Relaxed structures: amorphous SiO2/HfO2 with an oxide layer of 50% Nb and 50% Pm

Each slab has the added oxide between SiO2 below and HfO2 above. Learned potentials melted, quenched and relaxed it. DFT then relaxed only its middle, for up to 12 steps.

A slab (Hf24Nb4O112Pm4Si24), relaxed in r2SCAN:
168
Lattice="10.5 0 0 0 10.5 0 0 0 30" pbc="T T F"
O 0.204 5.249 5.451
O 2.096 7.242 5.585
O 9.776 2.42 5.706
O 10 7.893 5.807
O 7.37 8.236 5.79
O 7.091 1.838 5.852
O 4.869 7.239 5.92
O 8.949 10.359 5.915
Si 0.604 6.722 6.072
Si 8.625 1.405 6.338
Si 10.411 3.842 6.288
Si 3.409 7.758 6.429
Si 8.78 8.806 6.388
O 4.255 3.054 6.456
O 3.461 9.398 6.454
Si 6.324 7.329 6.642
Si 5.748 2.313 6.739
O 7.015 5.874 6.831
O 1.421 3.504 6.871
O 9.135 4.276 7.201
O 5.224 0.851 7.26
O 2.651 1.291 7.447
Si 2.862 2.906 7.378
Si 3.783 0.12 7.485
O 6.499 3.457 7.611
Si 7.624 4.631 7.655
O 0.657 6.54 7.689
O 3.221 7.095 7.907
O 8.755 1.414 7.981
O 8.639 8.682 8.037
O 6.136 8.044 8.106
Si 1.826 6.92 8.731
O 3.176 3.6 8.836
O 3.758 9.966 8.946
Si 7.291 8.768 8.996
O 7.843 4.937 9.219
O 7.026 10.352 9.244
Si 8.336 0.802 9.395
O 1.67 8.354 9.567
O 2.089 5.729 9.771
Si 3.065 9.124 10.085
Si 2.563 4.258 10.226
O 7.518 7.684 10.178
Si 8.215 6.152 10.274
O 9.777 6.466 10.319
O 9.433 10.403 10.301
O 8.179 1.923 10.583
O 4.045 7.985 10.68
O 1.284 3.457 10.809
O 2.73 10.242 11.238
O 3.578 4.249 11.514
Si 9.128 0.923 11.597
O 7.68 5.578 11.712
Pm 0.072 7.896 11.792
O 0 1.619 12.021
Si 0.473 3.151 12.177
O 2.063 7.086 12.166
Si 3.618 7.437 12.178
O 9.71 4.126 12.319
O 8.188 0.46 12.748
O 4.583 6.276 12.715
Si 2.733 9.943 12.831
Si 8.754 5.328 12.915
Si 3.981 4.796 13.029
O 3.808 8.77 13.107
O 1.157 9.654 13.153
Pm 6.94 2.398 13.299
O 9.531 6.659 13.35
O 1.292 3.172 13.571
O 5.025 3.864 13.818
O 3.067 0.464 14.084
O 7.931 4.548 14.097
O 5.671 0.979 14.226
O 2.776 5.081 14.158
Si 1.551 4.191 14.822
O 8.607 2.017 14.871
Si 4.448 0.546 15.105
Hf 1.203 9.917 15.177
O 2.038 8.107 15.311
O 0.14 4.832 15.357
O 4.615 9.543 15.725
O 0.708 1.326 15.773
O 9.941 9.492 15.814
Hf 8.648 4.078 15.941
O 2.268 3.55 16.138
O 4.735 6.629 16.1
Nb 9.248 0.986 16.239
O 3.996 1.655 16.213
Pm 4.676 4.304 16.282
Nb 3.648 8.032 16.384
O 6.809 3.359 16.528
Pm 10.368 7.055 16.625
O 8.381 5.756 16.934
O 2.316 10.116 16.924
O 7.905 0.113 17.129
Hf 2.179 1.753 17.141
O 2.271 6.505 17.07
O 9.241 2.599 17.296
O 3.728 8.423 18.311
O 0.658 0.728 18.442
O 0.437 5.228 18.436
O 9.026 7.789 18.361
O 3.235 4.45 18.542
O 5.878 4.688 18.478
Hf 7.127 2.857 18.578
O 5.918 1.12 18.654
O 6.442 8.148 18.739
O 1.129 8.151 18.672
O 3.085 1.12 18.84
Nb 2.186 5.966 18.821
Hf 7.58 6.326 18.87
Nb 2.242 9.8 18.986
Hf 7.357 10.058 19.015
O 8.343 4.324 19.292
O 8.337 1.472 19.503
Hf 10.138 1.037 20.148
O 3.616 6.435 20.135
Hf 4.943 8.081 20.122
Hf 10.111 8.051 20.094
Hf 4.624 1.25 20.232
Hf 4.709 4.549 20.176
Hf 10.06 4.703 20.197
O 8.953 9.708 20.214
O 3.58 9.754 20.373
O 0.433 2.881 20.531
O 6.169 2.932 20.516
O 8.883 6.45 20.452
O 3.662 2.922 20.61
O 0.981 6.305 20.61
O 6.149 6.347 20.583
O 0.984 9.867 20.591
O 6.103 9.884 20.644
O 5.013 1.115 22.282
O 10.264 1.116 22.28
O 5.013 4.615 22.283
O 10.264 4.614 22.278
O 5.013 8.114 22.279
O 10.263 8.12 22.28
O 2.292 1.119 22.475
O 7.542 1.112 22.48
O 2.292 4.618 22.477
O 7.54 4.611 22.477
O 2.291 8.12 22.472
O 7.541 8.116 22.478
Hf 1.178 2.868 22.763
Hf 6.426 2.862 22.766
Hf 1.177 6.369 22.76
Hf 6.427 6.363 22.765
Hf 1.175 9.869 22.761
Hf 6.427 9.864 22.766
Hf 3.761 1.116 23.866
Hf 9.014 1.114 23.868
Hf 3.763 4.617 23.868
Hf 9.014 4.613 23.864
Hf 3.761 8.117 23.863
Hf 9.014 8.117 23.866
O 5.058 2.864 24.24
O 10.309 2.868 24.236
O 5.06 6.368 24.239
O 10.31 6.368 24.233
O 5.052 9.864 24.234
O 10.305 9.869 24.236
O 2.616 2.868 24.292
O 7.867 2.865 24.294
O 2.617 6.369 24.287
O 7.869 6.363 24.288
O 2.61 9.868 24.291
O 7.862 9.865 24.299

A slab (Hf24Nb4O112Pm4Si24), relaxed in r2SCAN:
168
Lattice="10.5 0 0 0 10.5 0 0 0 29" pbc="T T F"
O 7.592 0.254 5.047
O 5.003 0.852 5.038
O 8.409 8.034 5.053
O 2.281 0.068 5.324
O 10.147 10.115 5.273
O 7.334 5.437 5.425
O 4.732 4.597 5.487
O 6.743 2.852 5.593
Si 8.635 9.6 5.575
Si 6.46 1.243 5.708
Si 3.574 0.929 5.836
O 3.147 2.494 5.791
O 2.041 4.934 5.761
O 9.927 5.965 5.858
Si 8.407 6.592 5.883
Si 6.264 4.363 6.043
Si 3.355 4.049 6.176
Si 0.918 10.482 6.222
Si 0.693 5.272 6.629
O 0.814 1.424 6.944
O 8.428 9.501 7.184
O 3.861 0.274 7.312
O 6.341 0.931 7.3
O 0.218 3.897 7.293
O 7.872 6.981 7.375
O 0.94 9.397 7.426
O 5.873 8.886 7.491
O 6.105 4.55 7.674
O 3.555 4.084 7.801
O 1.153 6.205 7.856
Si 7.405 8.448 7.88
Si 0.314 2.493 8.034
Si 5.293 10.36 7.952
O 9.287 2.164 8.428
Si 4.897 4.13 8.715
Si 0.625 9.465 9.022
O 1.436 2.473 9.206
Si 0.397 6.433 9.328
O 5.367 2.709 9.353
O 0.262 8.015 9.531
O 7.723 8.332 9.455
O 5.281 10.34 9.54
O 9.321 6.063 9.582
O 9.916 10.458 9.554
O 2.01 9.779 9.801
Si 9.149 1.381 9.851
O 4.705 5.127 9.981
O 7.64 1.577 10.36
Si 8.257 7.08 10.371
O 1.274 5.728 10.489
Si 6.236 2.381 10.693
O 6.98 6.139 10.679
Si 1.222 2.28 10.771
O 10.113 2.083 10.999
Si 5.773 5.259 11.21
Si 5.333 10.303 11.166
Si 2.332 9.931 11.378
O 1.919 1.03 11.546
O 6.419 3.776 11.498
O 5.392 1.376 11.616
O 1.778 3.471 11.708
O 3.894 9.746 11.653
O 8.758 7.586 11.809
O 6.545 9.522 11.794
Si 1.186 5.041 11.973
O 1.568 8.96 12.412
O 10.191 4.696 12.456
O 5.119 5.87 12.552
O 2.018 5.727 13.138
Pm 7.999 9.278 13.379
Pm 8.861 5.971 13.614
O 10.33 10.421 13.575
Pm 1.125 1.988 13.687
Si 5.297 6.874 13.838
O 4.175 8.068 13.819
Si 0.652 9.027 13.798
O 6.862 7.294 13.926
O 10.053 7.854 14.013
O 2.87 0.602 14.144
O 5.66 10.219 14.606
O 7.809 4.131 14.73
Nb 3.86 9.726 14.777
O 2.244 3.42 15.088
O 1.677 8.866 15.139
O 4.83 6.131 15.227
Pm 2.391 5.757 15.328
O 7.687 1.237 15.497
O 10.293 2.205 15.496
O 9.705 9.742 16.007
Nb 7.175 3.113 16.069
O 0.299 4.717 16.434
O 6.451 8.397 16.607
Hf 6.189 10.482 16.632
Nb 9.384 0.974 16.697
O 5.54 2.024 16.668
O 5.989 4.441 16.747
O 4.113 9.884 16.663
Hf 1.32 3.017 16.797
O 0.075 7.056 16.821
Hf 5.712 6.624 17.075
Nb 0.477 8.767 17.064
O 3.022 4.772 17.423
O 0.465 1.161 17.636
O 8.386 2.77 17.587
O 3.879 7.271 17.623
O 7.964 0.043 17.752
O 2.922 2.234 17.938
Hf 4.612 3.434 18.007
O 8.049 5.936 17.98
O 2.043 9.202 18.138
Hf 10.095 5.349 18.159
Hf 4.112 9.051 18.715
O 10.06 9.095 18.702
O 5.738 10.242 18.744
O 0.588 3.564 18.77
O 5.279 5.402 18.914
O 1.068 6.269 19.068
Hf 2.99 5.911 19.201
O 6.061 7.808 19.198
O 5.875 2.706 19.347
Hf 7.544 9.357 19.448
Hf 7.711 2.451 19.622
Hf 1.885 2.266 19.694
Hf 7.1 6.072 19.726
O 3.027 0.319 19.99
O 3.213 3.997 20.041
Hf 1.169 9.689 19.953
O 8.415 4.278 20.097
O 3.334 7.763 20.135
O 8.277 0.615 20.212
O 0.487 0.91 20.227
O 8.408 7.621 20.19
O 2.041 2.384 21.78
O 7.29 2.387 21.791
O 2.039 5.888 21.784
O 7.286 5.89 21.797
O 2.037 9.379 21.78
O 7.284 9.383 21.793
O 4.57 2.383 21.981
O 9.817 2.385 21.985
O 4.569 5.883 21.978
O 9.815 5.885 21.985
O 4.566 9.381 21.986
O 9.813 9.381 21.989
Hf 3.457 0.632 22.263
Hf 8.705 0.633 22.274
Hf 3.455 4.133 22.262
Hf 8.703 4.134 22.277
Hf 3.452 7.631 22.265
Hf 8.699 7.633 22.279
Hf 0.795 2.381 23.368
Hf 6.04 2.382 23.374
Hf 0.789 5.882 23.37
Hf 6.034 5.882 23.378
Hf 0.793 9.379 23.369
Hf 6.038 9.381 23.378
O 2.088 0.629 23.733
O 7.335 0.635 23.745
O 2.088 4.128 23.737
O 2.088 7.635 23.744
O 4.893 0.634 23.797
O 10.148 0.633 23.797
O 4.891 4.135 23.794
O 7.334 4.13 23.752
O 10.147 4.135 23.799
O 4.891 7.629 23.797
O 7.335 7.637 23.757
O 10.146 7.63 23.801

A slab (Hf24Nb4O112Pm4Si24), relaxed in r2SCAN:
168
Lattice="10.5 0 0 0 10.5 0 0 0 30" pbc="T T F"
O 1.678 7.81 5.374
O 2.26 10.498 5.607
O 1.025 2.388 5.817
O 9.948 6.637 5.839
O 1.518 5.007 5.872
O 4.038 8.484 6.026
O 7.526 5.428 6.145
Si 2.509 8.99 6.132
Si 1.042 6.544 6.156
Si 2.102 1.363 6.482
O 3.497 2.172 6.472
O 5.747 3.474 6.547
O 5.216 6.1 6.507
O 5.687 0.768 6.632
Si 0.705 3.779 6.592
O 9.637 4.157 6.565
Si 9.001 5.64 6.694
Si 6.244 4.941 6.993
Si 4.938 7.596 7.035
Si 4.978 2.168 7.087
O 6.199 8.6 7.307
O 2.074 9.091 7.685
O 1.365 6.654 7.755
Si 6.011 10.142 7.774
O 1.629 1.094 8.031
O 0.963 3.523 8.194
O 8.922 6.267 8.186
O 7.383 0.137 8.441
O 4.189 7.248 8.403
O 9.574 1.588 8.49
O 6.573 4.87 8.6
O 4.911 2.234 8.73
Si 1.471 7.997 8.68
Si 0.591 2.062 8.834
O 4.709 10.22 8.799
O 10.448 8.305 9.107
Si 8.236 1.189 9.309
Si 9.548 6.986 9.454
O 7.606 2.669 9.572
Si 4.559 0.991 9.781
Si 6.906 4.076 9.954
Si 3.931 7.449 10.034
O 2.359 7.954 10.005
O 10.445 5.816 10.169
O 0.726 2.102 10.418
O 3.187 0.886 10.581
O 8.486 7.529 10.56
O 8.618 0.531 10.742
O 7.813 5.044 10.88
O 3.717 6.034 10.929
O 4.929 8.349 10.852
O 5.701 1.074 10.965
O 5.701 3.687 10.984
Si 0.152 5.502 11.737
Si 7.967 6.44 11.707
Si 5.971 2.377 11.894
Si 0.724 2.428 11.988
Si 2.723 0.478 12.124
O 0.419 3.998 12.146
O 1.404 10.061 12.066
O 1.383 6.43 12.187
Si 8.572 1.097 12.253
O 7.488 2.262 12.444
Si 2.994 6.159 12.377
O 9.41 6.207 12.54
O 2.152 2.011 12.628
O 10.008 1.637 12.719
O 6.903 7.023 12.667
Pm 10.491 8.628 12.769
Pm 5.315 8.612 13.097
O 8.207 10.277 13.146
O 3.882 10.446 13.054
O 5.086 2.503 13.229
O 3.43 7.401 13.265
O 3.096 4.829 13.355
Nb 3.862 3.358 14.332
O 1.027 7.803 14.5
Si 8.124 10.012 14.796
O 9.178 8.792 14.871
O 5.252 6.989 15.018
O 2.946 2.136 15.245
O 6.598 9.663 15.189
O 10.169 3.258 15.482
O 0.731 0.292 15.55
O 8.591 0.804 15.608
Pm 2.996 7.115 15.604
O 4.761 4.16 15.741
O 7.606 4.835 15.704
O 0.206 5.675 15.8
Nb 10.362 7.55 16.012
O 3.767 9.186 16.038
Hf 2.588 0.318 16.387
Nb 10.183 1.631 16.393
Hf 6.001 5.929 16.368
Nb 9.213 4.638 16.556
O 8.686 6.916 16.857
Hf 5.566 9.662 16.994
O 4.503 0.944 17.072
O 1.191 7.89 17.128
O 1.466 2.085 17.304
O 8.702 2.956 17.434
O 4.182 6.052 17.531
O 6.261 7.725 17.453
Pm 4.106 2.868 18.089
O 2.158 10.238 18.215
O 6.873 0.09 18.339
O 9.798 0.905 18.259
O 9.544 5.237 18.447
O 6.623 5.531 18.573
Hf 8.24 6.94 18.857
O 4.728 9.066 18.941
Hf 7.995 1.754 18.971
Hf 4.986 7 19.115
Hf 1.094 1.367 19.206
O 6.119 2.83 19.16
O 9.691 8.163 19.449
O 3.091 1.64 19.571
O 0.815 3.137 19.942
O 6.779 7.86 19.98
O 2.466 8.136 20.046
Hf 3.211 10.017 20.028
O 8.434 3.251 20.261
Hf 6.694 4.403 20.307
Hf 10.122 4.571 20.301
Hf 6.542 9.803 20.26
O 5.02 5.664 20.65
O 8.096 0.515 20.652
O 8.3 5.769 20.715
Hf 0.621 8.183 20.718
O 1.228 10.446 20.713
O 4.931 0.281 20.833
O 0.89 6.104 20.769
O 3.082 4.398 22.423
O 6.584 4.398 22.425
O 10.084 4.399 22.427
O 3.084 9.648 22.412
O 6.581 9.65 22.413
O 10.084 9.653 22.411
O 3.083 1.674 22.607
O 6.583 1.675 22.61
O 10.083 1.679 22.608
O 3.084 6.922 22.618
O 6.584 6.922 22.616
O 10.084 6.925 22.607
Hf 1.332 0.56 22.894
Hf 4.832 0.558 22.893
Hf 8.333 0.561 22.893
Hf 1.333 5.808 22.907
Hf 4.833 5.808 22.908
Hf 8.334 5.807 22.908
Hf 3.083 3.14 24.003
Hf 6.583 3.14 24.005
Hf 10.084 3.141 24.006
Hf 3.084 8.396 23.999
Hf 6.584 8.397 23.999
Hf 10.084 8.395 23.994
O 1.333 1.991 24.425
O 4.832 1.991 24.423
O 8.333 1.991 24.427
O 1.334 4.434 24.379
O 4.832 4.433 24.378
O 8.332 4.433 24.381
O 1.329 7.246 24.429
O 4.834 7.247 24.431
O 8.337 7.247 24.428
O 1.332 9.686 24.365
O 4.831 9.687 24.366
O 8.33 9.686 24.362

A slab (Hf24Nb4O112Pm4Si24), relaxed in r2SCAN:
168
Lattice="10.5 0 0 0 10.5 0 0 0 30" pbc="T T F"
O 5.72 2.302 5.529
O 0.426 2.668 5.464
O 3.056 2.138 5.586
O 8.345 2.953 5.616
O 6.562 4.777 6.094
Si 6.883 3.196 6.224
Si 9.728 3.36 6.324
Si 4.426 1.811 6.377
Si 1.737 2.535 6.419
O 10.031 4.957 6.449
O 4.343 6.039 6.419
O 3.531 8.483 6.497
O 1.696 6.511 6.597
O 4.562 0.267 6.753
Si 3.181 6.99 6.999
Si 5.746 5.693 7.143
O 1.871 3.975 7.188
Si 0.891 5.282 7.289
O 1.403 1.349 7.496
O 6.633 6.939 7.631
Si 4.098 9.515 7.62
O 4.299 2.592 7.8
O 6.863 2.815 7.819
O 9.836 2.84 7.878
O 9.449 0.381 8.353
Si 0.095 1.511 8.451
O 5.412 4.876 8.504
O 10.349 8.242 8.473
O 5.341 8.984 8.509
Si 5.512 3.273 8.619
O 3.284 7.019 8.633
O 7.892 8.933 8.681
O 0.522 5.616 8.828
Si 6.588 8.017 8.835
O 2.936 9.624 8.771
Si 9.364 9.418 8.976
Si 0.182 7.024 9.518
Si 2.871 8.252 9.819
O 0.366 1.906 10.018
O 5.801 2.597 10.064
O 6.635 7.136 10.158
O 9.339 6.739 10.405
O 1.425 7.592 10.36
O 9.558 9.58 10.601
O 4.693 0.39 10.919
O 7.3 0.341 11.034
Si 5.982 1.331 11.05
O 3.994 7.815 10.959
Si 7.904 6.87 11.091
O 2.592 1.996 11.237
O 2.344 9.731 11.195
Si 0.983 2.32 11.517
Si 3.213 0.543 11.555
Si 8.366 9.804 11.664
O 7.564 5.567 11.964
O 7.783 8.257 12.026
O 0.807 3.818 12.162
O 6.024 1.985 12.5
Si 3.98 7.35 12.506
O 0.459 1.233 12.621
O 5.057 6.141 12.733
O 2.478 6.98 12.991
O 10.056 7.482 13.14
Pm 1.176 9.226 13.114
O 9.004 10.002 13.129
O 3.275 0.463 13.203
Si 6.509 5.648 13.214
O 4.494 8.559 13.507
Pm 0.85 5.554 13.702
Si 6.208 2.598 13.933
O 6.387 4.213 13.9
O 7.3 6.605 14.248
Nb 8.543 8.099 14.172
Pm 9.754 1.146 14.631
O 7.573 2.139 14.643
O 6.888 9.166 14.567
O 4.782 2.371 14.727
Si 5.349 8.812 14.865
O 1.367 0.159 15.084
Hf 3.146 0.861 15.075
O 10.413 3.518 15.44
O 9.472 9.197 15.446
O 9.489 6.597 15.496
O 1.373 7.962 15.458
O 4.686 10.066 15.733
O 5.237 7.438 15.755
O 2.455 2.687 15.915
O 1.944 5.184 16.151
Si 1.239 3.739 16.355
Pm 8.017 3.537 16.472
O 5.629 4.805 16.543
Nb 10.462 7.772 16.536
Hf 4.53 3.168 16.63
O 9.083 1.415 16.859
O 6.051 1.989 17.073
Nb 5.844 6.635 17.349
O 3.675 1.28 17.721
O 7.617 5.874 17.684
O 6.373 8.589 17.784
Hf 5.571 0.122 17.911
O 0.883 3.862 17.983
O 9.157 8.642 18.006
O 0.56 6.672 18.093
O 4.09 6.6 18.201
Hf 9.571 0.215 18.322
O 3.735 3.987 18.287
O 0.937 9.395 18.294
O 0.84 1.327 18.359
O 3.894 9.432 18.39
Hf 2.276 5.526 18.491
O 7.759 3.428 18.676
Nb 2.36 0.188 18.838
O 7.491 0.208 18.869
Hf 7.75 5.295 19.631
O 6.198 6.795 19.591
Hf 7.589 8.511 19.56
O 5.44 1.409 19.68
Hf 0.291 7.935 19.744
Hf 0.53 2.861 19.8
Hf 4.146 8.014 19.814
O 9.39 1.601 19.924
Hf 4.086 2.864 19.893
O 8.963 6.911 19.95
O 2.257 6.998 19.91
Hf 7.393 2.056 20.003
O 2.431 1.644 20.141
O 5.923 4.005 20.347
O 2.204 4.248 20.255
O 9.464 4.265 20.349
O 5.768 9.268 20.33
O 9.415 9.453 20.321
O 2.439 9.485 20.351
O 4.083 2.945 21.947
O 0.58 8.197 21.939
O 4.082 8.197 21.94
O 7.586 8.192 21.942
O 0.581 2.945 21.95
O 7.591 2.943 21.95
O 0.58 0.224 22.134
O 4.085 0.224 22.136
O 7.584 0.22 22.131
O 0.579 5.471 22.142
O 4.08 5.47 22.143
O 7.583 5.47 22.142
Hf 2.328 4.356 22.433
Hf 5.831 4.358 22.434
Hf 9.331 4.353 22.437
Hf 2.33 9.609 22.42
Hf 5.833 9.607 22.424
Hf 9.332 9.603 22.42
Hf 0.581 1.688 23.529
Hf 4.084 1.692 23.529
Hf 7.584 1.685 23.529
Hf 0.579 6.944 23.526
Hf 4.079 6.946 23.526
Hf 7.582 6.942 23.529
O 2.331 0.542 23.948
O 9.33 0.537 23.95
O 2.333 2.983 23.904
O 5.831 2.984 23.904
O 9.332 2.98 23.912
O 2.328 8.237 23.892
O 5.827 8.238 23.898
O 9.331 8.235 23.898
O 5.836 0.542 23.952
O 2.328 5.795 23.956
O 5.831 5.798 23.956
O 9.329 5.793 23.959

A slab (Hf24Nb4O112Pm4Si24), relaxed in r2SCAN:
168
Lattice="10.5 0 0 0 10.5 0 0 0 30" pbc="T T F"
O 8.34 2.939 5.365
O 9.342 5.638 5.604
O 2.795 9.296 5.795
O 0.24 7.899 5.929
O 4.373 0.968 5.953
O 0.444 3.66 5.963
Si 9.357 4.074 6.051
O 2.63 5.498 6.069
O 7.881 7.636 6.325
O 5.598 9.187 6.375
O 5.832 3.13 6.493
Si 9.432 7.019 6.472
Si 4.148 9.952 6.5
O 2.979 3.093 6.57
Si 1.805 4.212 6.695
O 5.072 6.774 6.663
Si 1.552 8.604 6.668
Si 4.413 2.364 6.801
Si 7.42 2.819 6.773
Si 6.339 7.835 6.939
Si 3.541 6.37 7.118
O 8.438 3.956 7.449
O 2.469 7.542 7.532
O 0.802 9.751 7.531
O 7.462 1.465 7.707
O 9.897 6.681 8.012
O 3.784 10.035 8.093
O 1.189 4.68 8.152
O 4.423 2.023 8.39
O 3.766 5.393 8.393
O 6.7 7.83 8.517
Si 0.62 0.262 8.771
O 9.77 1.144 8.757
O 1.883 1.278 8.771
Si 3.447 0.871 8.954
Si 0.252 5.694 9.013
Si 8.202 1.289 9.161
Si 4.285 5.436 9.897
O 5.874 5.695 9.869
O 8.019 2.681 9.985
O 1.157 6.605 9.988
Si 6.67 7.102 9.969
O 7.479 0.18 10.138
O 9.851 4.885 10.066
O 0.828 10.044 10.254
O 3.891 0.583 10.415
O 8.137 6.702 10.5
O 3.903 4.052 10.638
O 3.619 6.651 10.711
O 5.923 8.057 11.068
Si 9.058 5.614 11.293
Si 2.108 6.795 11.266
Si 7.652 2.989 11.524
Si 7.081 0.253 11.748
O 6.12 3.382 11.707
Si 1.269 9.724 11.826
O 1.895 8.232 11.871
Si 3.943 0.728 11.987
Si 4.585 3.575 12.03
O 8.485 4.261 12.074
O 5.509 0.278 12.214
O 7.835 1.575 12.318
O 2.571 0.048 12.476
O 3.838 2.248 12.531
O 1.991 5.711 12.494
O 9.892 6.309 12.464
O 7.589 9.38 12.458
Si 6.413 8.197 12.62
O 0.025 9.789 12.797
O 4.39 4.765 13.138
O 7.233 6.88 13.055
Si 2.891 5.177 13.735
Pm 9.303 8.16 13.72
O 5.45 8.524 13.878
Pm 10.22 4.523 14.332
O 2.109 3.957 14.404
O 8.636 2.932 14.65
O 5.672 2.757 14.689
Pm 5.909 6.151 14.828
O 3.345 6.318 14.805
O 7.371 0.199 14.993
O 9.929 6.611 15.278
Nb 7.204 2.05 15.352
O 7.584 7.981 15.573
Hf 6.041 9.412 15.811
Pm 3.6 2.692 16.156
O 7.51 5.155 16.203
O 5.066 0.609 16.444
O 4.868 4.741 16.449
O 0.039 4.229 16.505
O 5.038 7.662 16.534
Nb 3.324 6.301 16.814
Hf 8.664 6.812 16.789
O 1.759 1.474 17.12
O 7.015 2.512 17.23
O 2.43 4.68 17.15
O 1.939 7.394 17.221
Hf 6.393 4.398 17.744
O 6.789 9.559 17.839
O 9.642 0.292 18.032
O 9.341 8.31 18.027
Nb 0.588 4.356 18.217
O 4.586 2.614 18.358
O 9.719 5.877 18.423
O 7.079 6.356 18.355
Hf 5.616 0.796 18.481
O 4.359 6.305 18.523
Nb 0.736 1.079 18.581
O 9.917 2.778 18.58
O 4.394 9.608 18.672
Hf 5.73 7.954 18.803
O 1.352 9.634 18.791
Hf 0.653 7.706 18.913
O 1.768 3.155 19.177
O 1.515 5.786 19.315
Hf 8.567 9.779 19.471
O 7.325 0.989 19.59
O 7.28 4.152 19.606
O 7.31 8.149 20.044
Hf 3.426 2.602 20.094
Hf 8.601 2.641 20.095
Hf 8.43 6.153 20.06
Hf 3.003 9.696 20.123
O 2.07 0.982 20.182
Hf 3.248 6.218 20.215
O 2.078 7.917 20.4
O 9.748 0.848 20.509
O 4.613 0.92 20.458
O 9.814 7.741 20.5
O 4.21 4.42 20.586
O 9.644 4.451 20.603
O 4.606 7.821 20.559
O 3.332 2.644 22.211
O 8.583 2.644 22.201
O 3.333 6.143 22.212
O 8.584 6.143 22.201
O 3.332 9.646 22.212
O 8.582 9.645 22.202
O 0.61 2.641 22.401
O 5.857 2.639 22.406
O 0.611 6.141 22.399
O 5.858 6.138 22.405
O 0.609 9.639 22.403
O 5.857 9.639 22.406
Hf 4.744 0.89 22.698
Hf 9.997 0.89 22.686
Hf 4.744 4.389 22.698
Hf 9.996 4.39 22.686
Hf 4.746 7.889 22.697
Hf 9.997 7.889 22.686
Hf 2.079 2.639 23.794
Hf 7.334 2.639 23.788
Hf 2.079 6.139 23.793
Hf 7.333 6.138 23.787
Hf 2.08 9.639 23.794
Hf 7.333 9.638 23.788
O 0.933 0.889 24.214
O 3.374 0.893 24.171
O 6.187 0.889 24.219
O 8.627 0.892 24.158
O 0.932 4.391 24.215
O 3.374 4.39 24.169
O 6.186 4.389 24.219
O 8.626 4.391 24.157
O 0.932 7.888 24.216
O 3.374 7.892 24.168
O 6.186 7.888 24.219
O 8.626 7.891 24.156
